Relaxed structures: I-42d CuGaS2(101) on Fm-3m Na2Se(111)

4 cells of CuGaS2(101) on 6 of Na2Se(111), with [1-3-1] along [10-1]; the film is strained by −1.4% and −4.0% in the plane and +2.6% along its normal. The learned potential PET-MAD placed the film on the substrate, for up to three pairs of terminations. DFT then relaxed up to 6 Å on each side of the interface, with the rest of the substrate held and the rest of the film rigid, and the same atoms of each slab alone.

The interface (40 Cu, 40 Ga, 60 Na, 80 S and 30 Se atoms), relaxed in r2SCAN+rVV10:
250
Lattice="-9.5255 0 0 2.3814 -12.374 0 0 0 56" pbc="T T F"
Na -4.759 -10.997 6.688
Na 0.004 -10.997 6.688
Na -7.14 -6.873 6.688
Na -2.377 -6.873 6.688
Na -4.758 -2.748 6.688
Na 0.004 -2.748 6.688
Se -7.138 -9.623 7.559
Se -2.375 -9.623 7.559
Se -4.756 -5.498 7.559
Se 0.006 -5.498 7.559
Se -7.138 -1.374 7.559
Se -2.375 -1.374 7.559
Na -7.134 -12.368 8.582
Na -2.372 -12.368 8.582
Na -4.753 -8.243 8.582
Na 0.01 -8.243 8.582
Na -7.134 -4.118 8.582
Na -2.372 -4.118 8.582
Na -7.149 -9.627 10.508
Na -2.387 -9.627 10.508
Na -4.768 -5.502 10.508
Na -0.005 -5.502 10.508
Na -7.149 -1.378 10.508
Na -2.387 -1.378 10.508
Se -4.763 -8.249 11.483
Se 0 -8.249 11.483
Se -7.144 -4.125 11.483
Se -2.381 -4.125 11.483
Se -4.763 0 11.483
Se 0 0 11.483
Na -4.763 -10.999 12.455
Na 0 -10.999 12.455
Na -7.144 -6.874 12.455
Na -2.381 -6.874 12.455
Na -4.763 -2.75 12.455
Na 0 -2.75 12.455
Na -4.763 -8.249 14.399
Na 0 -8.249 14.399
Na -7.144 -4.125 14.399
Na -2.381 -4.125 14.399
Na -4.763 0 14.399
Na 0 0 14.399
Se -4.763 -10.999 15.372
Se 0 -10.999 15.372
Se -7.144 -6.874 15.372
Se -2.381 -6.874 15.372
Se -4.763 -2.75 15.372
Se 0 -2.75 15.372
Na -7.144 -9.624 16.344
Na -2.381 -9.624 16.344
Na -4.763 -5.5 16.344
Na 0 -5.5 16.344
Na -7.144 -1.375 16.344
Na -2.381 -1.375 16.344
Na -4.763 -10.999 18.288
Na 0 -10.999 18.288
Na -7.144 -6.874 18.288
Na -2.381 -6.874 18.288
Na -4.763 -2.75 18.288
Na 0 -2.75 18.288
Se -7.144 -9.624 19.26
Se -2.381 -9.624 19.26
Se -4.763 -5.5 19.26
Se 0 -5.5 19.26
Se -7.144 -1.375 19.26
Se -2.381 -1.375 19.26
Na -2.359 -12.344 20.131
Na -4.767 -8.267 20.204
Na -0.011 -8.239 20.209
Na -7.125 -4.128 20.248
Na -9.506 0.001 20.237
Na -2.411 -4.153 20.267
Na -7.147 -9.59 22.134
Na -2.412 -9.543 22.076
Na -4.855 -5.612 22.238
Na -2.412 -1.404 22.172
Na -7.029 -1.237 22.19
Na 0.042 -5.566 22.319
Se -2.264 -12.266 22.916
Se -0.097 -8.226 23.049
Se -4.826 -8.349 23.06
Se -2.573 -4.105 23.271
Se -7.066 -4.037 23.292
Se -9.416 -0.011 23.34
Na -0.018 -10.973 23.874
Na -0.001 -2.779 24.029
Na -4.353 -10.857 24.254
Na -2.539 -6.99 24.332
Na -4.853 -2.312 24.334
Na -7.358 -7.741 24.726
Cu -6.091 -5.162 25.01
Cu -8.569 -0.309 25.524
Cu -2.724 -3.809 25.637
S -4.901 -6.66 26.079
S -6.412 -0.672 26.133
S 0.748 -9.911 26.231
S -0.61 -3.857 26.323
Cu -1.333 -9.764 26.558
Cu -5.171 -8.556 27.178
Cu -6.258 -2.637 27.172
Cu 0.268 -11.768 27.349
Cu -0.784 -5.763 27.402
S -4.189 -3.477 27.35
S -3.238 -9.72 27.493
S 1.24 -6.634 27.476
S -0.153 -0.454 27.522
Ga -3.381 -12.012 27.994
Ga -4.428 -5.667 28.019
Ga -0.197 -2.66 28.114
Ga 1.024 -8.761 28.159
S -2.366 -6.357 28.745
S -3.638 -0.135 28.7
S -6.428 -9.426 28.788
S -7.629 -3.244 28.789
Ga -6.567 -11.642 29.332
Ga -2.421 -8.536 29.341
Ga -7.725 -5.441 29.326
Ga -3.558 -2.336 29.272
S -0.332 -9.146 29.941
S -5.636 -6.024 29.925
S -1.508 -2.961 29.949
S -4.502 -12.254 29.96
Cu -0.462 -11.346 30.478
Cu -1.613 -5.155 30.508
Cu -5.755 -8.196 30.55
Cu -6.938 -2.051 30.563
S 1.623 -11.96 31.149
S 0.47 -5.782 31.148
S -4.854 -2.689 31.131
S -3.702 -8.887 31.175
Cu -3.778 -11.074 31.728
Cu 0.389 -7.981 31.728
Cu -4.969 -4.887 31.728
Cu -0.802 -1.794 31.728
S -1.693 -11.667 32.37
S -7.051 -8.574 32.37
S -2.883 -5.48 32.37
S -8.242 -2.387 32.37
Ga -7.146 -10.758 32.95
Ga -2.978 -7.665 32.95
Ga -8.336 -4.571 32.95
Ga -4.169 -1.478 32.95
S -5.067 -11.375 33.572
S -0.899 -8.282 33.572
S -6.257 -5.188 33.572
S -2.09 -2.095 33.572
Ga -1.016 -10.461 34.188
Ga -6.374 -7.367 34.188
Ga -2.207 -4.274 34.188
Ga -7.565 -1.18 34.188
S 1.067 -11.083 34.784
S -4.291 -7.989 34.784
S -0.124 -4.896 34.784
S -5.482 -1.802 34.784
Cu -4.429 -10.169 35.377
Cu -0.261 -7.076 35.377
Cu -5.62 -3.982 35.377
Cu -1.452 -0.888 35.377
S -2.344 -10.785 36.009
S -7.702 -7.692 36.009
S -3.535 -4.598 36.009
S -8.893 -1.505 36.009
Cu 1.729 -9.879 36.582
Cu -3.629 -6.786 36.582
Cu 0.538 -3.692 36.582
Cu -4.82 -0.599 36.582
S -5.711 -10.472 37.224
S -1.544 -7.379 37.224
S -6.902 -4.285 37.224
S -2.735 -1.192 37.224
Ga -1.639 -9.563 37.804
Ga -6.997 -6.469 37.804
Ga -2.829 -3.376 37.804
Ga -8.188 -0.282 37.804
S 0.44 -10.18 38.426
S -4.918 -7.087 38.426
S -0.75 -3.993 38.426
S -6.108 -0.9 38.426
Ga 0.324 -12.359 39.041
Ga -5.035 -9.266 39.041
Ga -0.867 -6.172 39.041
Ga -6.225 -3.079 39.041
S -2.951 -9.888 39.638
S 1.216 -6.794 39.638
S -4.142 -3.701 39.638
S 0.025 -0.607 39.638
Cu -3.089 -12.068 40.231
Cu 1.078 -8.974 40.231
Cu -4.28 -5.88 40.231
Cu -0.112 -2.787 40.231
S -6.363 -9.59 40.863
S -2.196 -6.497 40.863
S -7.554 -3.403 40.863
S -3.386 -0.31 40.863
Cu -6.457 -11.778 41.436
Cu -2.29 -8.684 41.436
Cu -7.648 -5.591 41.436
Cu -3.481 -2.497 41.436
S -4.372 -12.371 42.078
S -0.204 -9.277 42.078
S -5.562 -6.184 42.078
S -1.395 -3.09 42.078
Ga -0.299 -11.461 42.658
Ga -5.657 -8.368 42.658
Ga -1.49 -5.274 42.658
Ga -6.848 -2.181 42.658
S 1.78 -12.079 43.28
S -3.578 -8.985 43.28
S 0.589 -5.892 43.28
S -4.769 -2.798 43.28
Ga -3.695 -11.164 43.895
Ga 0.473 -8.071 43.895
Ga -4.886 -4.977 43.895
Ga -0.718 -1.884 43.895
S -1.611 -11.804 44.484
S -6.969 -8.711 44.484
S -2.802 -5.617 44.484
S -8.16 -2.524 44.484
Cu -7.032 -10.891 45.09
Cu -2.865 -7.798 45.09
Cu -8.223 -4.704 45.09
Cu -4.056 -1.611 45.09
S -4.966 -11.542 45.731
S -0.798 -8.448 45.731
S -6.156 -5.355 45.731
S -1.989 -2.261 45.731
Cu -1.016 -10.648 46.338
Cu -6.375 -7.555 46.338
Cu -2.207 -4.461 46.338
Cu -7.565 -1.368 46.338
S 1.108 -11.293 46.845
S -4.25 -8.2 46.845
S -0.082 -5.106 46.845
S -5.44 -2.013 46.845
Ga -4.204 -10.39 47.587
Ga -0.037 -7.296 47.587
Ga -5.395 -4.203 47.587
Ga -1.228 -1.109 47.587
Ga -7.268 -9.975 48.212
Ga -3.1 -6.881 48.212
Ga -8.458 -3.788 48.212
Ga -4.291 -0.694 48.212
S -2.138 -10.881 48.301
S -7.496 -7.787 48.301
S -3.329 -4.694 48.301
S -8.687 -1.6 48.301
S -5.567 -10.717 49.332
S -1.4 -7.624 49.332
S -6.758 -4.53 49.332
S -2.591 -1.437 49.332

The strained slab of I-42d CuGaS2(101) alone (40 Cu, 40 Ga and 80 S atoms), relaxed in r2SCAN+rVV10:
160
Lattice="-9.5255 0 0 2.3814 -12.374 0 0 0 38.4" pbc="T T F"
S 0.67 -9.874 7.521
S -4.688 -6.78 7.521
S -0.521 -3.687 7.521
S -5.878 -0.593 7.521
Cu -1.357 -9.749 8.059
Cu -6.715 -6.655 8.059
Cu -2.548 -3.561 8.059
Cu -7.905 -0.468 8.059
Cu 0.225 -11.689 8.733
Cu -5.133 -8.595 8.732
Cu -0.966 -5.502 8.733
Cu -6.324 -2.408 8.733
S -3.193 -9.711 9.116
S 0.974 -6.618 9.116
S -4.384 -3.524 9.116
S -0.217 -0.431 9.116
Ga -3.218 -11.984 9.536
Ga 0.949 -8.891 9.536
Ga -4.409 -5.797 9.536
Ga -0.242 -2.704 9.536
S -6.483 -9.426 10.283
S -2.315 -6.332 10.283
S -7.673 -3.239 10.283
S -3.506 -0.145 10.283
Ga -6.529 -11.622 10.907
Ga -2.362 -8.528 10.907
Ga -7.72 -5.435 10.907
Ga -3.553 -2.341 10.907
S -4.449 -12.254 11.469
S -0.281 -9.161 11.469
S -5.639 -6.067 11.469
S -1.472 -2.974 11.469
Cu -0.414 -11.335 12.07
Cu -5.772 -8.241 12.07
Cu -1.604 -5.148 12.07
Cu -6.963 -2.054 12.07
S 1.665 -11.978 12.712
S -3.693 -8.884 12.712
S 0.474 -5.791 12.712
S -4.884 -2.697 12.712
Cu -3.76 -11.091 13.276
Cu 0.407 -7.998 13.276
Cu -4.951 -4.904 13.276
Cu -0.784 -1.811 13.276
S -1.675 -11.684 13.918
S -7.033 -8.591 13.918
S -2.865 -5.497 13.918
S -8.223 -2.404 13.918
Ga -7.128 -10.775 14.498
Ga -2.96 -7.681 14.498
Ga -8.319 -4.588 14.498
Ga -4.151 -1.494 14.498
S -5.049 -11.392 15.12
S -0.881 -8.299 15.12
S -6.239 -5.205 15.12
S -2.072 -2.112 15.12
Ga -0.998 -10.478 15.735
Ga -6.356 -7.384 15.735
Ga -2.189 -4.291 15.735
Ga -7.547 -1.197 15.735
S 1.085 -11.1 16.332
S -4.273 -8.006 16.332
S -0.106 -4.913 16.332
S -5.464 -1.819 16.332
Cu -4.411 -10.186 16.925
Cu -0.243 -7.093 16.925
Cu -5.601 -3.999 16.925
Cu -1.434 -0.905 16.925
S -2.326 -10.802 17.557
S -7.684 -7.709 17.557
S -3.517 -4.615 17.557
S -8.875 -1.522 17.557
Cu 1.747 -9.896 18.13
Cu -3.611 -6.803 18.13
Cu 0.556 -3.709 18.13
Cu -4.802 -0.616 18.13
S -5.693 -10.489 18.772
S -1.526 -7.395 18.772
S -6.884 -4.302 18.772
S -2.716 -1.208 18.772
Ga -1.621 -9.58 19.352
Ga -6.979 -6.486 19.352
Ga -2.812 -3.393 19.352
Ga -8.17 -0.299 19.352
S 0.458 -10.197 19.974
S -4.9 -7.104 19.974
S -0.732 -4.01 19.974
S -6.09 -0.917 19.974
Ga -5.016 -9.283 20.589
Ga -0.849 -6.189 20.589
Ga -6.207 -3.096 20.589
Ga -2.04 -0.002 20.589
S -2.933 -9.905 21.186
S 1.234 -6.811 21.186
S -4.124 -3.718 21.186
S 0.043 -0.624 21.186
Cu -3.071 -12.084 21.779
Cu 1.096 -8.991 21.779
Cu -4.262 -5.897 21.779
Cu -0.095 -2.804 21.779
S -6.345 -9.607 22.41
S -2.178 -6.513 22.41
S -7.536 -3.42 22.41
S -3.368 -0.327 22.41
Cu -6.439 -11.794 22.984
Cu -2.272 -8.701 22.984
Cu -7.63 -5.607 22.984
Cu -3.463 -2.514 22.984
S -0.186 -9.294 23.626
S -5.544 -6.2 23.626
S -1.377 -3.107 23.626
S -6.735 -0.013 23.626
Ga -0.281 -11.478 24.205
Ga -5.639 -8.385 24.205
Ga -1.472 -5.291 24.205
Ga -6.83 -2.198 24.205
S 1.798 -12.096 24.828
S -3.56 -9.002 24.828
S 0.607 -5.909 24.828
S -4.751 -2.815 24.828
Ga -3.677 -11.181 25.443
Ga 0.491 -8.088 25.443
Ga -4.868 -4.994 25.443
Ga -0.7 -1.901 25.443
S -1.593 -11.821 26.031
S -6.951 -8.728 26.031
S -2.784 -5.634 26.031
S -8.142 -2.541 26.031
Cu -7.014 -10.908 26.638
Cu -2.847 -7.815 26.638
Cu -8.205 -4.721 26.638
Cu -4.038 -1.628 26.638
S -4.948 -11.559 27.279
S -0.78 -8.465 27.279
S -6.138 -5.372 27.279
S -1.971 -2.278 27.279
Cu -0.998 -10.665 27.886
Cu -6.357 -7.572 27.886
Cu -2.189 -4.478 27.886
Cu -7.547 -1.384 27.886
S 1.126 -11.31 28.393
S -4.232 -8.217 28.393
S -0.064 -5.123 28.393
S -5.422 -2.03 28.393
Ga -4.186 -10.407 29.134
Ga -0.019 -7.313 29.134
Ga -5.377 -4.22 29.134
Ga -1.21 -1.126 29.134
S -2.12 -10.898 29.849
Ga -7.25 -9.992 29.76
S -7.478 -7.804 29.849
Ga -3.082 -6.898 29.76
S -3.311 -4.711 29.849
Ga -8.44 -3.805 29.76
S -8.669 -1.617 29.849
Ga -4.273 -0.711 29.76
S -5.549 -10.734 30.88
S -1.382 -7.641 30.88
S -6.74 -4.547 30.88
S -2.573 -1.454 30.88

The interface (40 Cu, 40 Ga, 60 Na, 80 S and 30 Se atoms), relaxed in r2SCAN+rVV10:
250
Lattice="-9.5255 0 0 2.3814 -12.374 0 0 0 57.6" pbc="T T F"
Na -4.759 -10.997 7.238
Na 0.004 -10.997 7.238
Na -7.14 -6.873 7.238
Na -2.377 -6.873 7.238
Na -4.758 -2.748 7.238
Na 0.004 -2.748 7.238
Se -7.138 -9.623 8.11
Se -2.375 -9.623 8.11
Se -4.756 -5.498 8.11
Se 0.006 -5.498 8.11
Se -7.138 -1.374 8.11
Se -2.375 -1.374 8.11
Na -7.134 -12.368 9.132
Na -2.372 -12.368 9.132
Na -4.753 -8.243 9.132
Na 0.01 -8.243 9.132
Na -7.134 -4.118 9.132
Na -2.372 -4.118 9.132
Na -7.149 -9.627 11.058
Na -2.387 -9.627 11.058
Na -4.768 -5.502 11.058
Na -0.005 -5.502 11.058
Na -7.149 -1.378 11.058
Na -2.387 -1.378 11.058
Se -4.763 -8.249 12.033
Se 0 -8.249 12.033
Se -7.144 -4.125 12.033
Se -2.381 -4.125 12.033
Se -4.763 0 12.033
Se 0 0 12.033
Na -4.763 -10.999 13.005
Na 0 -10.999 13.005
Na -7.144 -6.874 13.005
Na -2.381 -6.874 13.005
Na -4.763 -2.75 13.005
Na 0 -2.75 13.005
Na -4.763 -8.249 14.95
Na 0 -8.249 14.95
Na -7.144 -4.125 14.95
Na -2.381 -4.125 14.95
Na -4.763 0 14.95
Na 0 0 14.95
Se -4.763 -10.999 15.922
Se 0 -10.999 15.922
Se -7.144 -6.874 15.922
Se -2.381 -6.874 15.922
Se -4.763 -2.75 15.922
Se 0 -2.75 15.922
Na -7.144 -9.624 16.894
Na -2.381 -9.624 16.894
Na -4.763 -5.5 16.894
Na 0 -5.5 16.894
Na -7.144 -1.375 16.894
Na -2.381 -1.375 16.894
Na -4.763 -10.999 18.839
Na 0 -10.999 18.839
Na -7.144 -6.874 18.839
Na -2.381 -6.874 18.839
Na -4.763 -2.75 18.839
Na 0 -2.75 18.839
Se -7.144 -9.624 19.811
Se -2.381 -9.624 19.811
Se -4.763 -5.5 19.811
Se 0 -5.5 19.811
Se -7.144 -1.375 19.811
Se -2.381 -1.375 19.811
Na -2.379 -12.363 20.83
Na -4.759 -8.251 20.797
Na 0.01 -8.249 20.778
Na -7.152 -4.112 20.791
Na -2.391 -4.131 20.809
Na -0.01 -0.013 20.795
Na -7.136 -9.655 22.703
Na -2.348 -9.627 22.738
Na -4.784 -5.486 22.727
Na -0.028 -5.496 22.723
Na -7.144 -1.348 22.746
Na -2.424 -1.376 22.774
Se -4.764 -8.261 23.699
Se 0.042 -8.246 23.66
Se -7.183 -4.063 23.7
Se -0.02 -0.042 23.708
Se -2.454 -4.185 23.789
Se -2.351 -12.323 23.884
Na -7.119 -6.847 24.465
Na -4.769 -10.976 24.621
Na -2.375 -6.952 24.61
Na -0.09 -2.788 24.627
Na 0.095 -10.954 24.737
Na -4.848 -2.712 24.762
S -2.827 -2.417 26.939
S -1.802 -8.655 27.009
S -7.153 -5.564 27.049
S -6.039 -11.688 27.078
S 0.282 -11.449 28.044
Ga -1.741 -10.579 28.016
S -0.846 -5.317 28.03
Ga -2.812 -4.344 27.953
S -6.203 -2.178 28.006
S -5.029 -8.373 28.061
Ga -8.168 -1.199 28.128
Ga -6.982 -7.392 28.222
Ga -6.434 -4.298 28.741
Ga -2.294 -1.21 28.748
Ga -5.288 -10.475 28.803
Ga -1.115 -7.435 28.755
S -4.359 -5.002 29.43
S -3.236 -11.235 29.51
S 0.924 -8.166 29.517
S -0.231 -1.955 29.481
Cu -4.509 -7.219 29.943
Cu -0.318 -4.189 29.928
Cu -5.694 -1.09 29.936
Cu 0.852 -10.385 29.962
S -2.4 -7.782 30.626
S -7.722 -4.684 30.608
S -3.57 -1.601 30.614
S -6.566 -10.883 30.656
Cu -2.465 -9.966 31.207
Cu -7.819 -6.873 31.192
Cu -3.645 -3.793 31.205
Cu -9.004 -0.706 31.203
S -5.741 -7.51 31.848
S -1.562 -4.426 31.84
S -6.925 -1.339 31.848
S -0.395 -10.618 31.856
Ga -5.825 -9.697 32.44
Ga -1.658 -6.613 32.428
Ga -7.016 -3.524 32.431
Ga -2.851 -0.431 32.429
S -3.741 -10.333 33.053
S 0.426 -7.239 33.053
S -4.932 -4.146 33.053
S -0.765 -1.052 33.053
Ga 0.309 -9.418 33.668
Ga -5.049 -6.325 33.668
Ga -0.881 -3.231 33.668
Ga -6.239 -0.138 33.668
S -7.133 -10.04 34.264
S -2.966 -6.947 34.264
S -8.324 -3.853 34.264
S -4.156 -0.76 34.264
Cu 2.255 -12.22 34.858
Cu -3.104 -9.126 34.858
Cu 1.064 -6.033 34.858
Cu -4.294 -2.939 34.858
S -1.019 -9.742 35.489
S -6.377 -6.649 35.489
S -2.21 -3.555 35.489
S -7.568 -0.462 35.489
Cu -1.113 -11.93 36.062
Cu -6.472 -8.836 36.062
Cu -2.304 -5.743 36.062
Cu -7.662 -2.65 36.062
S -4.386 -9.429 36.704
S -0.219 -6.336 36.704
S -5.577 -3.242 36.704
S -1.409 -0.149 36.704
Ga -4.481 -11.614 37.284
Ga -0.314 -8.52 37.284
Ga -5.672 -5.427 37.284
Ga -1.504 -2.333 37.284
S -2.402 -12.231 37.906
S -7.76 -9.138 37.906
S -3.592 -6.044 37.906
S -8.951 -2.951 37.906
Ga 1.649 -11.317 38.522
Ga -3.709 -8.223 38.522
Ga 0.458 -5.13 38.522
Ga -4.9 -2.036 38.522
S -5.793 -11.938 39.118
S -1.626 -8.845 39.118
S -6.984 -5.751 39.118
S -2.817 -2.658 39.118
Cu -1.764 -11.025 39.711
Cu -7.122 -7.931 39.711
Cu -2.955 -4.838 39.711
Cu -8.313 -1.744 39.711
S 0.321 -11.641 40.343
S -5.038 -8.547 40.343
S -0.87 -5.454 40.343
S -6.228 -2.36 40.343
Cu -5.132 -10.735 40.916
Cu -0.965 -7.641 40.916
Cu -6.323 -4.548 40.916
Cu -2.155 -1.454 40.916
S -3.046 -11.328 41.558
S 1.121 -8.234 41.558
S -4.237 -5.141 41.558
S -0.07 -2.047 41.558
Ga 1.026 -10.419 42.138
Ga -4.332 -7.325 42.138
Ga -0.165 -4.232 42.138
Ga -5.523 -1.138 42.138
S -6.42 -11.036 42.76
S -2.253 -7.942 42.76
S -7.611 -4.849 42.76
S -3.443 -1.755 42.76
Ga -2.37 -10.122 43.376
Ga -7.728 -7.028 43.376
Ga -3.56 -3.935 43.376
Ga -8.918 -0.841 43.376
S -0.286 -10.743 43.972
S -5.644 -7.65 43.972
S -1.477 -4.556 43.972
S -6.835 -1.463 43.972
Cu -5.782 -9.83 44.565
Cu -1.615 -6.736 44.565
Cu -6.973 -3.643 44.565
Cu -2.806 -0.549 44.565
S -3.698 -10.446 45.197
S 0.469 -7.352 45.197
S -4.889 -4.259 45.197
S -0.721 -1.165 45.197
Cu 0.407 -9.548 45.761
Cu -4.951 -6.454 45.761
Cu -0.784 -3.361 45.761
Cu -6.142 -0.267 45.761
S -7.035 -10.141 46.429
S -2.867 -7.048 46.429
S -8.226 -3.954 46.429
S -4.058 -0.861 46.429
Ga -7.112 -12.327 46.973
Ga -2.945 -9.234 46.973
Ga -8.303 -6.14 46.973
Ga -4.135 -3.047 46.973
S -0.879 -9.928 47.59
S -6.237 -6.835 47.59
S -2.07 -3.741 47.59
S -7.428 -0.648 47.59
Ga -1.052 -12.097 48.351
Ga -6.41 -9.004 48.351
Ga -2.243 -5.91 48.351
Ga -7.601 -2.816 48.351
S -4.265 -9.723 48.775
S -0.098 -6.629 48.775
S -5.456 -3.536 48.775
S -1.288 -0.442 48.775
Cu -3.879 -11.945 49.127
Cu 0.288 -8.851 49.127
Cu -5.07 -5.758 49.127
Cu -0.902 -2.664 49.127
Cu 1.615 -11.017 49.787
Cu -3.743 -7.924 49.787
Cu 0.424 -4.83 49.787
Cu -4.934 -1.737 49.787
S -2.055 -12.143 50.37
S -7.413 -9.05 50.37
S -3.245 -5.956 50.37
S -8.603 -2.863 50.37

The strained slab of I-42d CuGaS2(101) alone (40 Cu, 40 Ga and 80 S atoms), relaxed in r2SCAN+rVV10:
160
Lattice="-9.5255 0 0 2.3814 -12.374 0 0 0 38.4" pbc="T T F"
S -5.952 -11.727 7.515
S -1.785 -8.633 7.515
S -7.142 -5.54 7.516
S -2.976 -2.446 7.514
S 0.317 -11.464 8.548
S -5.04 -8.37 8.548
S -0.874 -5.276 8.548
S -6.231 -2.183 8.548
Ga -1.646 -10.488 8.632
Ga -7.004 -7.395 8.632
Ga -2.837 -4.301 8.631
Ga -8.195 -1.208 8.631
Ga -5.28 -10.49 9.25
Ga -1.113 -7.396 9.25
Ga -6.471 -4.303 9.251
Ga -2.304 -1.21 9.25
S -3.227 -11.226 9.997
S 0.94 -8.132 9.997
S -4.418 -5.039 9.997
S -0.251 -1.945 9.997
Cu 0.848 -10.359 10.455
Cu -4.509 -7.265 10.455
Cu -0.342 -4.172 10.455
Cu -5.7 -1.078 10.455
S -6.554 -10.875 11.125
S -2.386 -7.781 11.126
S -7.744 -4.688 11.125
S -3.577 -1.594 11.125
Cu -2.456 -9.969 11.706
Cu -7.814 -6.876 11.706
Cu -3.647 -3.782 11.706
Cu -9.005 -0.689 11.706
S -0.382 -10.615 12.36
S -5.74 -7.522 12.36
S -1.573 -4.428 12.36
S -6.931 -1.335 12.36
Ga -5.82 -9.711 12.937
Ga -1.652 -6.618 12.937
Ga -7.011 -3.524 12.937
Ga -2.843 -0.431 12.937
S -3.735 -10.335 13.561
S 0.432 -7.241 13.561
S -4.926 -4.147 13.561
S -0.759 -1.054 13.561
Ga 0.315 -9.42 14.176
Ga -5.043 -6.327 14.176
Ga -0.875 -3.233 14.176
Ga -6.233 -0.14 14.176
S -7.127 -10.042 14.773
S -2.96 -6.948 14.773
S -8.318 -3.855 14.773
S -4.15 -0.761 14.773
Cu 2.26 -12.222 15.366
Cu -3.098 -9.128 15.366
Cu 1.07 -6.035 15.366
Cu -4.288 -2.941 15.366
S -1.013 -9.744 15.997
S -6.371 -6.651 15.997
S -2.204 -3.557 15.997
S -7.562 -0.464 15.997
Cu -1.108 -11.932 16.571
Cu -6.466 -8.838 16.571
Cu -2.298 -5.745 16.571
Cu -7.656 -2.651 16.571
S -4.38 -9.431 17.212
S -0.213 -6.338 17.212
S -5.571 -3.244 17.212
S -1.403 -0.151 17.212
Ga -4.475 -11.616 17.792
Ga -0.308 -8.522 17.792
Ga -5.666 -5.428 17.792
Ga -1.498 -2.335 17.792
S -2.396 -12.233 18.415
S -7.754 -9.139 18.415
S -3.587 -6.046 18.415
S -8.945 -2.952 18.415
Ga 1.655 -11.318 19.03
Ga -3.703 -8.225 19.03
Ga 0.464 -5.131 19.03
Ga -4.894 -2.038 19.03
S -5.788 -11.94 19.627
S -1.62 -8.847 19.627
S -6.978 -5.753 19.627
S -2.811 -2.66 19.627
Cu -1.758 -11.027 20.22
Cu -7.116 -7.933 20.22
Cu -2.949 -4.84 20.22
Cu -8.307 -1.746 20.22
S 0.326 -11.643 20.851
S -5.032 -8.549 20.851
S -0.864 -5.456 20.851
S -6.222 -2.362 20.851
Cu -5.126 -10.737 21.424
Cu -0.959 -7.643 21.424
Cu -6.317 -4.55 21.424
Cu -2.149 -1.456 21.424
S -3.04 -11.33 22.066
S 1.127 -8.236 22.066
S -4.231 -5.143 22.066
S -0.064 -2.049 22.066
Ga 1.032 -10.42 22.646
Ga -4.326 -7.327 22.646
Ga -0.159 -4.233 22.646
Ga -5.517 -1.14 22.646
S -6.414 -11.038 23.269
S -2.247 -7.944 23.269
S -7.605 -4.851 23.269
S -3.438 -1.757 23.269
Ga -2.364 -10.123 23.884
Ga -7.722 -7.03 23.884
Ga -3.554 -3.936 23.884
Ga -8.912 -0.843 23.884
S -0.281 -10.745 24.481
S -5.639 -7.652 24.481
S -1.471 -4.558 24.481
S -6.829 -1.465 24.481
Cu -5.777 -9.831 25.074
Cu -1.609 -6.738 25.074
Cu -6.967 -3.644 25.074
Cu -2.8 -0.551 25.074
S -3.692 -10.448 25.705
S 0.475 -7.354 25.705
S -4.883 -4.261 25.705
S -0.715 -1.167 25.705
Cu 0.413 -9.55 26.27
Cu -4.945 -6.456 26.27
Cu -0.778 -3.362 26.27
Cu -6.136 -0.269 26.27
S -7.029 -10.143 26.937
S -2.862 -7.05 26.937
S -8.22 -3.956 26.937
S -4.052 -0.863 26.937
Ga -7.106 -12.329 27.481
Ga -2.939 -9.235 27.481
Ga -8.297 -6.142 27.481
Ga -4.129 -3.048 27.481
S -0.874 -9.93 28.099
S -6.232 -6.837 28.099
S -2.064 -3.743 28.099
S -7.422 -0.65 28.099
Ga -1.046 -12.099 28.859
Ga -6.404 -9.005 28.859
Ga -2.237 -5.912 28.859
Ga -7.595 -2.818 28.859
S -4.259 -9.725 29.283
S -0.092 -6.631 29.283
S -5.45 -3.538 29.283
S -1.282 -0.444 29.283
Cu -3.873 -11.947 29.636
Cu 0.294 -8.853 29.636
Cu -5.064 -5.76 29.636
Cu -0.896 -2.666 29.636
Cu 1.621 -11.019 30.296
Cu -3.737 -7.926 30.296
Cu 0.43 -4.832 30.296
Cu -4.928 -1.739 30.296
S -2.049 -12.145 30.878
S -7.407 -9.052 30.878
S -3.239 -5.958 30.878
S -8.597 -2.865 30.878
